Relaxed structures from a DFT study of interstitial O in a stack of amorphous HfO2 between TaN(001) electrodes with 4.8 more O per nm²

They can include metastable forms and reference structures, such as a clean host or a free molecule. Learned potentials proposed many of the starting structures, and made any amorphous part.

A periodic cell (Hf57N65O127Ta65), relaxed in r2SCAN:
314
Lattice="11.2093 0 0 0 11.2093 0 -0.2153 0.2225 28.7962" pbc="T T T"
N 5.827 1.325 0.024
Ta 7.896 1.919 0.031
Ta 1.061 2.743 0.024
Ta 9.781 4.303 0.024
Ta 7.051 6.241 0.026
N 8.377 10.765 0.014
Ta 3.684 1.101 0.062
Ta 5.514 3.586 0.08
N 0.623 4.887 0.14
Ta 1.927 9.757 0.07
N 4.118 10.119 0.118
N 3.27 3.184 0.184
N 4.99 5.708 0.156
N 9.232 6.606 0.24
N 2.3 7.623 0.234
N 6.8 8.337 0.181
N 10.988 9.188 0.153
N 2.799 5.408 1.519
Ta 10.212 2.39 1.913
N 6.252 10.41 1.922
Ta 1.504 0.52 2.012
Ta 7.54 3.914 2.045
N 0.199 7.038 1.984
N 4.512 7.955 2.031
N 8.859 8.768 2.134
Ta 8.269 10.872 2.148
N 10.494 0.103 2.192
N 3.578 1.182 2.215
Ta 5.779 1.343 2.275
N 7.998 1.787 2.305
N 1.136 2.777 2.292
Ta 3.176 3.449 2.288
N 5.375 3.57 2.342
N 9.741 4.499 2.309
Ta 0.82 4.998 2.33
N 7.056 6.081 2.266
Ta 2.387 7.348 2.334
Ta 11.072 9.159 2.34
N 2.046 9.568 2.278
Ta 4.184 10.189 2.292
Ta 4.775 5.737 2.376
Ta 9.253 6.632 2.391
Ta 6.696 8.293 2.358
N 10.178 2.324 3.932
Ta 10.64 0.181 4.338
N 1.569 0.569 4.279
Ta 0.27 7.085 4.295
Ta 4.558 7.867 4.318
Ta 6.218 10.504 4.26
N 8.365 10.742 4.278
Ta 3.749 1.042 4.364
N 7.54 3.995 4.359
Ta 7.223 6.272 4.439
Ta 8.768 8.563 4.436
N 5.946 1.412 4.537
Ta 8.087 1.882 4.547
N 3.116 3.155 4.525
N 0.657 4.88 4.51
Ta 2.843 5.348 4.454
N 10.835 9.137 4.549
Ta 1.8 9.602 4.476
Ta 0.957 2.657 4.634
Ta 5.306 3.485 4.552
N 9.443 6.405 4.561
N 2.411 7.519 4.637
N 6.62 8.401 4.642
N 4.01 10.034 4.571
Ta 9.758 4.269 4.702
N 5.043 5.733 4.653
O 9.485 1.056 5.685
N 3.432 0.922 6.541
N 6.293 10.528 6.524
Ta 1.336 0.644 6.612
Ta 7.814 3.907 6.639
N 0.216 7.099 6.629
N 4.461 7.936 6.569
Ta 10.95 9.466 6.646
N 7.558 1.793 6.686
N 5.566 3.667 6.683
Ta 0.655 4.797 6.66
N 2.81 5.326 6.729
N 7.169 6.126 6.654
Ta 9.279 6.744 6.69
N 8.806 8.796 6.653
N 1.937 9.712 6.653
Ta 8.471 10.916 6.715
Ta 5.576 1.418 6.805
Ta 3.353 3.075 6.765
Ta 4.154 10.116 6.845
Ta 10.305 2.391 6.892
N 1.191 2.789 6.903
Ta 2.331 7.561 6.886
Ta 6.586 8.345 6.871
N 9.823 4.604 7.032
Ta 4.994 5.785 6.952
N 10.611 0.183 7.448
Ta 8.107 2.064 8.756
N 7.667 4.075 8.791
N 0.709 5.035 8.826
Ta 6.293 10.322 8.808
N 8.399 10.8 8.782
N 1.59 0.525 8.86
Ta 3.725 0.891 8.861
N 10.238 2.43 8.919
N 3.096 3.032 8.895
Ta 5.264 3.607 8.885
Ta 7.199 6.13 8.896
N 9.309 6.779 8.856
Ta 4.615 7.79 8.93
Ta 2.006 9.506 8.911
N 5.94 1.423 8.963
Ta 2.868 5.235 9.017
Ta 0.423 7.197 8.961
N 10.953 9.165 8.988
N 2.556 7.352 9.078
N 6.877 8.268 9.075
N 4.137 9.924 9.089
N 5.023 5.694 9.269
Ta 9.953 4.523 9.38
Ta 10.474 11.112 9.401
Ta 1.033 2.43 9.61
Ta 8.791 8.687 9.702
O 7.961 2.224 10.799
O 6.23 10.513 10.807
O 4.063 0.74 10.934
O 11.12 1.003 10.859
O 5.145 3.422 10.893
O -0.058 3.616 10.889
O 7.178 5.842 10.892
O 2.735 4.982 10.961
O 0.679 7.126 11.02
O 2.202 9.56 10.958
O 9.422 10.231 10.98
O 9.736 5.423 11.088
O 4.696 7.824 11.06
Hf 6.08 1.318 11.249
O 1.96 2.189 11.283
O 8.504 8.049 11.478
Hf 5.285 5.894 11.559
Hf 4.247 9.865 11.557
Hf 0.726 5.242 12.001
Hf 3.512 3.064 12.343
Hf 8.607 6.228 12.544
Hf 1.327 8.493 12.518
Hf 8.78 2.53 12.633
Hf 0.84 0.935 12.661
O 7.549 0.956 12.842
O 0.238 10.223 12.752
Hf 9.355 9.578 12.883
O 5.27 2.192 13.03
O 7.876 4.286 13.029
O 4.41 4.857 13.089
O 6.505 6.644 13.085
O 5.262 10.627 13.106
O 10.384 7.898 13.208
O 1.902 4.06 13.272
O 3.156 9.126 13.264
O 10.547 1.974 13.432
O 1.665 6.588 13.384
O 2.658 1.325 13.463
O 10.528 5.359 13.519
Hf 5.991 0.768 14.214
O 7.728 8.991 14.152
O 9.488 10.821 14.499
Hf 3.032 5.236 14.592
O 4.278 6.999 14.675
O 8.462 2.568 14.753
O 8.459 6.273 14.811
Hf 6.314 7.591 14.82
Hf -0.106 6.763 14.89
O 1.207 8.583 14.861
O 0.686 0.504 15.132
Hf 7.437 4.332 15.061
O 3.411 3.228 15.173
Hf 3.3 8.606 15.332
Hf 2.586 1.215 15.461
Hf 9.971 1.462 15.53
O 4.509 0.7 15.63
O 5.197 9.264 15.712
O 7.099 0.177 15.802
O 1.629 6.146 15.868
O 10.04 8.37 15.873
Hf 8.369 9.8 15.976
O 6.176 3.123 16.057
O 6.319 5.923 16.089
Hf 0.384 9.867 16.15
O 11.078 2.917 16.337
O 2.532 10.361 16.465
O 7.366 8.124 16.658
O 3.768 5.192 16.781
O 10.543 5.804 16.796
O 8.432 4.378 16.87
Hf 8.619 6.529 16.908
O 9.917 10.859 16.898
Hf 4.345 3.279 17.015
Hf 5.518 10.797 17.113
O 3.486 7.713 17.244
O 2.68 2.067 17.279
O 8.956 1.808 17.519
Hf 10.373 3.984 17.788
O 5.413 1.603 17.886
Hf 2.122 6.257 17.855
Hf 5.262 6.442 17.868
O 0.843 8.937 17.887
O 7.254 10.23 17.96
O 0.828 0.538 18.131
Hf 7.241 2.773 18.062
O 9.43 7.701 18.362
O 5.732 4.336 18.452
O 1.274 4.388 18.494
O 7.357 6.344 18.651
Hf 2.295 10.336 18.722
Hf 10.092 0.448 18.813
O 4.45 10.626 18.838
Hf 1.698 2.337 19.02
O 5.611 8.121 19.105
Hf 7.649 8.563 19.112
O 10.874 2.453 19.181
O 3.744 5.976 19.18
O 3.659 3.121 19.255
O 8.525 3.747 19.328
O 0.984 6.843 19.497
O 9.337 9.895 19.545
Hf 10.876 8.443 19.577
O 6.798 1.667 19.811
Hf 4.711 1.362 19.867
O 2.679 0.833 19.998
O 0.679 10.182 20.093
O 10.336 5.025 20.241
O 2.884 9.032 20.159
Hf 4.56 4.548 20.383
Hf 8.229 5.457 20.401
O 9.173 1.22 20.452
O 8.515 7.426 20.739
Hf 4.817 9.112 20.793
Hf 10.032 2.967 21.018
Hf 1.121 5.423 21.007
O 7.028 9.488 20.979
O 6.373 4.973 21.247
Hf 7.485 0.396 21.293
O 1.017 3.214 21.26
O 5.307 11.314 21.378
O 4.895 2.779 21.503
O 3.096 5.031 21.647
O 10.902 8.468 21.714
O 4.787 7.435 21.806
Hf 1.677 9.567 21.866
O 8.62 4.197 22.102
O 1.908 7.229 22.09
Hf 8.642 8.645 22.369
O 3.589 9.938 22.405
O 8.945 10.657 22.417
O 0.914 11.291 22.619
O 7.234 1.721 22.712
O 10.408 1.931 22.673
O 0.116 5.383 22.705
Hf 6.321 3.548 22.841
Hf 3.718 6.435 23.129
O 9.359 6.906 23.156
Hf 4.412 0.31 23.34
Hf 1.09 2.397 23.291
Hf 0.31 7.375 23.466
Hf 10.405 11.142 23.717
O 4.837 4.753 23.858
Hf 9.436 4.916 23.857
O 2.849 1.457 23.975
O 7.422 8.445 23.987
O 1.477 9.029 23.996
O 6.212 10.856 23.982
O 10.056 9.081 24.181
O 5.308 2.168 24.324
O 2.153 3.865 24.29
O 7.604 3.515 24.52
O 4.543 7.971 24.509
O 10.805 3.578 24.586
O 2.149 6.622 24.584
O 9.061 1.024 24.778
O 0.506 1.162 24.965
Hf 7.12 1.346 25.012
O 8.064 5.87 24.976
O 3.724 10.456 25.02
O 10.691 6.275 25.054
Hf 8.957 7.672 25.291
Hf 6.057 9.288 25.267
Hf 3.924 3.416 25.364
Hf 2.834 8.443 25.486
Hf 1.005 4.924 25.642
Hf 2.238 0.424 25.828
Hf 10.092 2.25 26.245
Hf 7.373 4.512 26.377
O 7.825 8.944 26.505
O 6.36 11.182 26.473
O 2.872 4.737 26.576
O 3.435 1.729 26.687
O 7.799 2.279 26.737
O 5.401 3.831 26.747
O 9.429 4.353 26.724
O 0.694 3.204 26.815
O 1.9 9.845 26.787
O 10.357 0.287 26.853
O 6.785 6.409 26.964
O 1.051 6.564 27.024
O 10.018 7.99 27.027
O 5.084 9.147 27.048
O 3.529 7.267 27.055
Ta 2.602 5.861 28.246
Ta 8.679 8.906 28.341
Ta 6.005 10.584 28.308
N 1.395 0.917 28.475
N 9.857 2.374 28.471
Ta -0.039 7.275 28.548
N 7.42 4.334 28.616
Ta 10.524 0.312 28.72
Ta 4.379 8.131 28.657

A periodic cell (Hf57N65O127Ta65), relaxed in r2SCAN:
314
Lattice="11.2093 0 0 0 11.2093 0 -0.2153 0.2225 28.7962" pbc="T T T"
Ta 10.778 0.169 0.025
Ta 3.702 1.177 0.026
N 5.84 1.369 0.013
Ta 5.503 3.629 0.043
Ta 7.247 6.305 0.048
Ta 7.891 1.884 0.051
Ta 1.081 2.788 0.094
Ta 9.746 4.284 0.102
N 5.091 5.752 0.109
N 6.894 8.398 0.14
Ta 1.978 9.76 0.084
N 4.149 10.192 0.104
N 8.384 10.818 0.072
N 3.283 3.274 0.163
N 0.631 4.922 0.201
N 9.357 6.657 0.212
N 2.352 7.636 0.239
N 11.011 9.238 0.151
N 2.889 5.451 1.552
Ta 7.7 3.959 1.996
N 6.263 10.397 1.964
Ta 1.585 0.534 2.067
N 3.685 1.275 2.133
Ta 10.32 2.36 2.065
N 0.242 7.105 2.069
N 4.624 8.003 2.072
N 7.027 6.031 2.203
N 2.161 9.56 2.239
Ta 8.283 10.939 2.24
N 10.561 0.152 2.331
Ta 5.901 1.408 2.281
N 8.133 1.862 2.286
Ta 3.226 3.483 2.319
N 5.478 3.616 2.254
Ta 0.894 5.028 2.337
Ta 9.197 6.634 2.301
Ta 2.48 7.385 2.348
Ta 6.891 8.213 2.263
N 8.985 8.853 2.279
Ta 0.007 9.28 2.305
Ta 4.184 10.288 2.26
N 1.196 2.784 2.367
N 9.883 4.485 2.414
Ta 4.873 5.762 2.358
N 6.503 8.674 4.244
N 1.646 0.687 4.274
Ta 3.804 0.979 4.272
N 10.141 2.224 4.292
N 7.534 3.981 4.304
Ta 7.445 6.071 4.289
Ta 0.508 7.016 4.296
Ta 4.592 7.834 4.287
Ta 6.313 10.707 4.307
N 9.644 6.56 4.425
Ta 1.919 9.79 4.399
N 8.551 10.942 4.399
Ta 7.989 1.907 4.501
Ta 5.309 3.751 4.455
Ta 2.92 5.389 4.542
Ta 8.896 8.792 4.473
N 11.022 9.12 4.466
Ta 10.724 0.148 4.605
N 5.803 1.669 4.595
Ta 1.054 2.703 4.615
N 3.197 3.144 4.566
Ta 9.783 4.401 4.646
N 0.717 4.875 4.559
N 4.132 10.055 4.551
N 5.195 5.88 4.7
N 2.519 7.646 4.653
O 7.914 7.519 5.632
N 3.589 1.014 6.484
N 6.281 10.585 6.53
Ta 1.435 0.664 6.569
N 7.972 1.787 6.611
Ta 10.124 2.444 6.616
Ta 7.772 4.097 6.627
Ta 10.874 9.238 6.644
N 1.93 9.732 6.591
Ta 8.468 10.694 6.573
N 5.608 3.649 6.669
Ta 0.666 4.798 6.724
N 2.745 5.374 6.712
N 0.309 7.081 6.665
N 4.64 7.948 6.708
Ta 5.724 1.459 6.842
Ta 3.398 3.174 6.769
Ta 9.413 6.794 6.75
N 10.493 0.231 6.925
N 1.141 2.771 6.882
Ta 2.44 7.629 6.901
Ta 4.152 10.123 6.867
N 9.819 4.654 7.023
Ta 4.908 5.709 6.97
Ta 6.723 8.429 6.953
N 6.984 6.122 7.187
N 8.924 8.772 7.48
N 1.589 0.537 8.745
N 10.205 2.377 8.728
N 8.384 11.034 8.739
Ta 3.771 0.928 8.845
Ta 8.128 2.119 8.76
N 7.702 4.104 8.843
N 0.693 5.07 8.84
N 3.063 3.055 8.893
Ta 5.195 3.643 8.909
N 9.442 6.682 8.91
Ta 2.141 9.626 8.899
Ta 6.349 10.51 8.853
N 5.965 1.526 9.026
Ta 2.847 5.248 9.005
Ta 0.46 7.237 8.988
Ta 4.498 7.763 8.998
N 6.761 8.302 9.022
N 11.11 9.264 8.959
Ta 7.461 6.124 9.115
N 2.497 7.402 9.135
N 4.248 9.95 9.138
Ta 10.442 11.183 9.115
N 5.051 5.725 9.236
Ta 9.912 4.492 9.38
Ta 1.004 2.443 9.48
Ta 8.829 8.854 9.562
O 11.124 0.967 10.653
O 8.024 2.219 10.768
O 11.12 3.573 10.82
O 4.067 0.773 10.938
O 5.107 3.491 10.924
O 9.454 10.265 10.858
O 6.286 10.587 10.852
O 2.815 5.067 10.984
O 7.058 5.793 10.976
O 0.628 7.137 11.032
O 2.237 9.633 10.968
O 4.621 7.823 11.096
O 1.93 2.195 11.179
O 9.652 5.316 11.16
Hf 6.063 1.392 11.285
O 8.497 8.04 11.431
Hf 5.128 5.849 11.584
Hf 4.277 9.904 11.597
Hf 0.646 5.239 12.007
Hf 3.427 3.06 12.317
Hf 0.803 0.904 12.479
Hf 1.334 8.514 12.516
Hf 8.791 2.629 12.605
Hf 8.532 6.287 12.559
O 0.194 10.204 12.666
Hf 9.32 9.541 12.759
O 7.484 1.132 12.861
O 5.165 2.238 13.036
O 7.794 4.312 13.032
O 6.399 6.641 13.087
O 5.264 10.721 13.132
O 1.83 4.055 13.236
O 4.347 4.822 13.151
O 10.352 7.895 13.212
O 10.537 1.908 13.341
O 3.163 9.128 13.282
O 2.552 1.316 13.41
O 1.614 6.581 13.379
O 10.49 5.351 13.533
O 7.7 8.919 14.106
Hf 5.947 0.887 14.26
O 9.377 10.811 14.382
Hf 2.968 5.213 14.61
O 8.505 2.623 14.73
O 4.222 6.955 14.691
O 8.375 6.27 14.8
Hf 6.269 7.554 14.826
O 1.172 8.617 14.828
Hf 11.082 6.778 14.878
Hf 7.38 4.32 15.045
O 0.639 0.413 15.149
O 3.291 3.191 15.182
Hf 2.508 1.186 15.423
Hf 9.946 1.386 15.427
Hf 3.253 8.555 15.359
O 4.439 0.685 15.631
O 5.16 9.221 15.71
O 7.056 0.154 15.787
O 1.623 6.235 15.883
O 10.02 8.354 15.89
Hf 8.333 9.768 15.885
O 6.103 3.061 15.972
O 6.27 5.898 16.109
O -0.119 2.838 16.233
Hf 0.371 9.82 16.212
O 2.508 10.304 16.504
O 10.5 5.739 16.704
O 7.366 8.107 16.667
O 3.715 5.138 16.786
O 9.865 10.848 16.808
O 8.375 4.351 16.863
Hf 8.59 6.489 16.91
Hf 4.286 3.217 16.996
Hf 5.484 10.756 17.098
O 2.632 1.983 17.282
O 3.502 7.669 17.278
O 8.937 1.823 17.462
Hf 10.366 3.895 17.654
O 5.392 1.576 17.875
Hf 2.096 6.229 17.883
Hf 5.229 6.407 17.882
O 0.848 8.831 17.918
O 7.219 10.217 17.961
Hf 7.205 2.767 18.07
O 0.758 0.432 18.167
O 1.221 4.334 18.397
O 5.7 4.276 18.432
O 9.433 7.582 18.397
Hf 10.002 0.453 18.727
O 7.322 6.306 18.655
Hf 2.288 10.263 18.752
O 4.437 10.597 18.838
Hf 1.664 2.288 19.015
O 10.84 2.432 19.133
O 5.611 8.087 19.12
Hf 7.65 8.534 19.089
O 3.719 5.922 19.195
O 3.62 3.079 19.255
O 8.51 3.725 19.328
O 0.971 6.773 19.547
O 9.362 9.856 19.457
Hf 10.854 8.384 19.625
O 6.782 1.639 19.807
Hf 4.692 1.32 19.853
O 2.654 0.789 19.993
O 0.728 10.053 20.143
O 2.921 8.964 20.175
O 9.161 1.165 20.43
Hf 4.525 4.498 20.401
O 10.303 5.011 20.368
Hf 8.208 5.436 20.403
O 8.488 7.41 20.756
Hf 4.832 9.073 20.802
Hf 10.009 2.933 20.986
O 7.039 9.466 20.971
Hf 1.086 5.393 21.076
O 0.996 3.187 21.241
O 6.343 4.935 21.237
Hf 7.488 0.354 21.29
O 5.304 11.273 21.363
O 4.878 2.735 21.515
O 3.074 5.015 21.671
O 4.792 7.404 21.833
O 10.863 8.413 21.76
Hf 1.684 9.494 21.895
O 8.554 4.127 22.101
O 1.883 7.237 22.152
Hf 8.595 8.584 22.429
O 3.587 9.91 22.424
O 8.934 10.6 22.437
O 0.842 11.229 22.622
O 7.211 1.675 22.707
O 10.371 1.941 22.668
Hf 6.331 3.51 22.842
O 0.136 5.35 22.801
Hf 3.705 6.428 23.146
O 9.334 6.843 23.173
Hf 4.442 0.294 23.313
Hf 1.047 2.32 23.29
Hf 0.247 7.371 23.547
Hf 9.451 4.837 23.808
Hf 10.39 11.021 23.766
O 2.819 1.355 23.906
O 4.823 4.729 23.861
O 7.349 8.345 24.035
O 6.244 10.829 23.974
O 1.42 9.037 24.067
O 9.977 8.995 24.232
O 5.285 2.132 24.334
O 2.124 3.78 24.321
O 4.508 7.935 24.526
O 7.591 3.382 24.553
O 10.787 3.516 24.637
O 2.108 6.599 24.614
O 9.071 0.954 24.809
O 7.967 5.708 24.805
O 0.501 1.103 24.983
Hf 7.13 1.31 25.021
O 3.796 10.421 25.027
O 10.617 6.214 25.109
Hf 3.927 3.433 25.346
Hf 6.015 9.301 25.28
Hf 8.808 7.505 25.374
Hf 2.813 8.405 25.513
Hf 0.981 4.888 25.662
Hf 2.278 0.393 25.773
Hf 10.088 2.229 26.272
Hf 7.414 4.479 26.366
O 7.877 9.075 26.458
O 6.31 11.2 26.495
O 2.867 4.732 26.564
O 3.413 1.74 26.658
O 5.413 3.863 26.739
O 7.858 2.232 26.777
O 9.434 4.337 26.782
O 1.933 9.858 26.799
O 10.361 0.333 26.949
O 0.672 3.196 26.886
O 7.24 6.504 26.893
O 1.053 6.555 27.048
O 10.037 8.017 27.002
O 3.538 7.238 27.055
O 5.106 9.107 27.084
Ta 2.636 5.85 28.256
Ta 8.7 9.005 28.253
Ta 6.005 10.608 28.342
Ta -0.008 7.32 28.548
N 1.422 0.939 28.553
N 9.862 2.413 28.622
N 7.378 4.328 28.594
Ta 4.395 8.107 28.678

A periodic cell (Hf57N65O127Ta65), relaxed in r2SCAN:
314
Lattice="11.2093 0 0 0 11.2093 0 -0.2153 0.2225 28.7962" pbc="T T T"
Ta 1.261 2.694 0.014
Ta 7.188 6.322 0.017
N 8.393 10.867 0.027
Ta 3.634 1.044 0.089
N 5.86 1.294 0.096
Ta 8.01 1.878 0.075
Ta 5.513 3.571 0.092
N 0.606 4.812 0.075
N 5.082 5.736 0.141
N 9.343 6.531 0.116
Ta 2.059 9.782 0.079
N 3.321 3.164 0.155
N 2.387 7.682 0.23
N 6.792 8.381 0.151
N 11.138 9.242 0.156
N 4.213 10.144 0.199
N 2.924 5.443 1.486
N 8.939 8.698 1.607
Ta 9.984 2.287 1.941
Ta 7.535 3.868 2.042
N 0.257 7.037 1.983
N 4.648 7.959 2.046
Ta 1.563 0.596 2.05
Ta 0.978 5.048 2.139
N 6.342 10.444 2.086
N 1.104 2.782 2.21
N 9.677 4.532 2.186
N 7.075 6.071 2.17
N 10.58 0.111 2.309
N 3.666 1.141 2.286
Ta 5.873 1.34 2.275
Ta 3.225 3.438 2.309
N 5.385 3.554 2.277
Ta 4.864 5.755 2.322
Ta 9.211 6.686 2.31
Ta 6.866 8.338 2.321
N 1.947 9.633 2.313
Ta 8.456 10.673 2.303
N 7.953 1.696 2.387
Ta 2.484 7.425 2.353
Ta 10.928 9.124 2.38
Ta 4.213 10.14 2.426
N 10.169 2.321 3.973
N 0.61 5.056 4.122
Ta 7.137 6.264 4.306
Ta 0.199 7.173 4.323
Ta 4.536 7.862 4.338
N 1.524 0.591 4.385
Ta 1.034 2.787 4.438
Ta 5.351 3.738 4.401
N 7.521 4.051 4.363
Ta 9.71 4.38 4.355
Ta 8.873 8.748 4.418
Ta 6.123 10.518 4.361
N 8.351 10.957 4.44
Ta 3.805 0.909 4.534
N 5.936 1.549 4.506
N 3.27 3.091 4.508
Ta 2.791 5.326 4.452
Ta 1.811 9.512 4.507
N 9.296 6.58 4.557
N 2.398 7.464 4.629
N 6.667 8.376 4.635
N 10.892 9.404 4.621
Ta 10.521 0.347 4.682
Ta 8.173 1.954 4.651
N 4.983 5.812 4.713
N 3.966 9.946 4.663
O 11.012 3.719 5.755
N 0.117 6.822 6.539
N 3.488 1.074 6.644
N 5.421 3.576 6.644
Ta 7.789 4.009 6.641
N 7.129 6.146 6.59
N 4.415 7.918 6.637
N 8.837 8.768 6.603
N 6.323 10.466 6.563
Ta 8.509 10.954 6.613
Ta 1.354 0.823 6.675
Ta 5.671 1.311 6.712
N 7.869 1.817 6.733
Ta 2.888 3.169 6.712
N 2.872 5.344 6.699
N 1.925 9.719 6.718
Ta 9.237 6.491 6.791
Ta 2.206 7.387 6.827
Ta 11.069 8.995 6.774
Ta 10.131 2.336 6.888
Ta 6.602 8.334 6.856
Ta 4.083 10.094 6.869
Ta 5.023 5.789 6.95
N 10.572 11.259 6.98
Ta 0.672 4.841 7.266
N 0.969 2.69 7.637
N 9.757 4.523 7.552
N 8.35 10.818 8.747
Ta 3.725 0.884 8.849
Ta 7.902 1.976 8.832
N 3.351 3.135 8.767
N 7.516 4.048 8.825
Ta 6.213 10.361 8.808
N 1.54 0.507 8.867
N 5.817 1.448 8.942
N 9.909 2.155 8.936
Ta 5.337 3.699 8.907
Ta 7.135 6.177 8.892
N 9.264 6.811 8.906
Ta 4.624 7.808 8.945
N 10.956 9.134 8.92
Ta 0.345 7.089 8.975
N 2.525 7.47 8.956
Ta 2.041 9.668 8.97
Ta 2.8 5.223 9.058
N 6.866 8.328 9.06
N 4.131 9.914 9.149
N 4.949 5.738 9.248
Ta 10.393 11.092 9.227
N 0.671 4.801 9.429
Ta 9.681 4.471 9.57
Ta 0.641 2.439 9.662
Ta 8.759 8.694 9.693
O 11.106 0.844 10.789
O 7.821 2.184 10.799
O 6.2 10.524 10.812
O 3.974 0.809 10.933
O 5.153 3.492 10.874
O 7.123 5.872 10.883
O 9.499 10.212 10.885
O 2.915 5.08 11.044
O 0.734 7.198 11.04
O 2.207 9.656 10.993
O 9.814 5.651 11.145
O 4.669 7.859 11.08
O 10.426 3.327 11.174
O 1.771 2.412 11.251
Hf 6 1.296 11.382
O 8.411 8.123 11.48
Hf 5.206 5.89 11.576
Hf 4.261 9.92 11.63
Hf 0.694 5.272 11.944
Hf 3.448 3.131 12.28
Hf 8.88 2.602 12.538
Hf 1.339 8.515 12.53
Hf 0.828 0.911 12.586
Hf 8.595 6.303 12.57
O 0.208 10.203 12.748
Hf 9.337 9.592 12.831
O 7.563 1.017 12.859
O 5.229 2.344 13.041
O 7.928 4.318 12.984
O 4.404 4.847 13.148
O 6.466 6.617 13.1
O 5.269 10.96 13.051
O 10.313 7.889 13.202
O 1.872 4.093 13.256
O 3.205 9.146 13.29
O 2.617 1.347 13.393
O 10.554 1.864 13.448
O 1.616 6.581 13.358
O 10.541 5.349 13.519
O 7.721 8.94 14.14
Hf 6.074 1.053 14.306
O 9.453 10.786 14.471
Hf 3.009 5.214 14.597
O 8.486 2.583 14.711
O 4.259 6.968 14.679
O 8.446 6.257 14.811
Hf 6.299 7.554 14.83
O 1.2 8.596 14.821
Hf -0.11 6.753 14.869
Hf 7.438 4.321 15.003
O 0.699 0.439 15.143
O 3.336 3.196 15.177
Hf 2.586 1.186 15.402
Hf 3.282 8.553 15.366
Hf 9.967 1.405 15.469
O 4.507 0.671 15.597
O 5.193 9.219 15.693
O 7.105 0.157 15.8
O 6.128 3.029 15.885
O 1.652 6.223 15.87
O 10.046 8.346 15.888
Hf 8.364 9.757 15.944
O 6.31 5.877 16.087
Hf 0.393 9.833 16.173
O -0.106 2.852 16.279
O 2.55 10.308 16.483
O 10.537 5.737 16.736
O 7.377 8.081 16.673
O 8.404 4.332 16.846
O 3.757 5.141 16.778
Hf 8.621 6.476 16.912
O 9.91 10.837 16.861
Hf 4.34 3.223 16.977
Hf 5.514 10.756 17.069
O 2.7 1.979 17.264
O 3.531 7.669 17.269
O 8.976 1.807 17.495
Hf 10.385 3.909 17.707
O 5.443 1.579 17.854
Hf 2.135 6.215 17.863
Hf 5.272 6.401 17.867
O 0.873 8.87 17.892
O 7.25 10.195 17.943
O 0.819 0.474 18.138
Hf 7.251 2.755 18.068
O 1.273 4.334 18.416
O 5.748 4.271 18.395
O 9.455 7.604 18.386
O 7.356 6.294 18.652
Hf 2.32 10.288 18.724
Hf 10.077 0.436 18.771
O 4.47 10.607 18.817
Hf 1.71 2.293 18.985
O 5.634 8.08 19.112
Hf 7.668 8.527 19.089
O 10.889 2.43 19.163
O 3.669 3.081 19.234
O 3.764 5.92 19.181
O 8.547 3.722 19.325
O 1.01 6.786 19.514
O 9.376 9.855 19.489
Hf 10.899 8.398 19.583
Hf 4.724 1.319 19.835
O 6.809 1.657 19.805
O 2.691 0.8 19.983
O 0.732 10.108 20.107
O 2.933 8.987 20.155
O 10.346 5.008 20.308
O 9.187 1.19 20.434
Hf 4.558 4.495 20.387
Hf 8.245 5.431 20.405
O 8.501 7.399 20.744
Hf 4.854 9.072 20.793
Hf 10.046 2.946 21.003
Hf 1.126 5.401 21.049
O 7.057 9.476 20.953
O 6.376 4.923 21.228
Hf 7.503 0.374 21.283
O 1.027 3.203 21.267
O 5.334 11.287 21.357
O 4.893 2.732 21.51
O 3.113 5.005 21.655
O 10.919 8.422 21.715
O 4.817 7.402 21.816
Hf 1.713 9.525 21.866
O 8.619 4.167 22.115
O 1.93 7.219 22.118
Hf 8.647 8.616 22.367
O 3.621 9.922 22.399
O 8.962 10.631 22.395
O 0.926 11.256 22.61
O 7.246 1.698 22.707
O 10.423 1.918 22.668
Hf 6.339 3.517 22.837
O 0.15 5.364 22.758
Hf 3.74 6.415 23.138
O 9.377 6.881 23.16
Hf 4.462 0.308 23.31
Hf 1.1 2.378 23.293
Hf 0.313 7.368 23.497
Hf 10.419 11.111 23.696
O 2.868 1.43 23.943
O 4.847 4.724 23.871
Hf 9.456 4.902 23.86
O 7.405 8.41 23.947
O 1.485 9.024 24.024
O 6.25 10.853 23.99
O 10.049 9.06 24.172
O 5.322 2.146 24.333
O 2.159 3.836 24.316
O 7.602 3.48 24.538
O 4.555 7.938 24.503
O 10.819 3.555 24.617
O 2.161 6.603 24.599
O 9.091 0.999 24.772
O 0.519 1.122 24.965
Hf 7.158 1.345 25.028
O 8.071 5.837 24.959
O 3.768 10.436 24.984
O 10.698 6.26 25.084
Hf 8.928 7.667 25.301
Hf 6.064 9.278 25.264
Hf 3.944 3.402 25.365
Hf 2.862 8.425 25.482
Hf 1.027 4.923 25.669
Hf 2.282 0.391 25.767
Hf 10.126 2.236 26.244
Hf 7.378 4.5 26.384
O 7.771 8.94 26.44
O 6.371 11.214 26.494
O 2.906 4.746 26.575
O 3.426 1.68 26.698
O 9.447 4.373 26.737
O 7.911 2.253 26.755
O 0.77 3.152 26.826
O 5.428 3.786 26.757
O 1.971 9.847 26.811
O 10.331 0.308 26.902
O 6.827 6.391 26.947
O 1.077 6.612 27.04
O 3.593 7.25 27.024
O 10.063 8.121 26.973
O 5.044 9.19 27.041
Ta 2.664 5.923 28.225
Ta 8.774 9.029 28.319
Ta 6.063 10.622 28.31
N 1.355 0.85 28.519
N 10.032 2.465 28.514
Ta -0.039 7.362 28.531
N 7.432 4.313 28.633
Ta 4.392 8.151 28.643
Ta 10.489 0.375 28.778
Ta 9.583 4.522 28.781
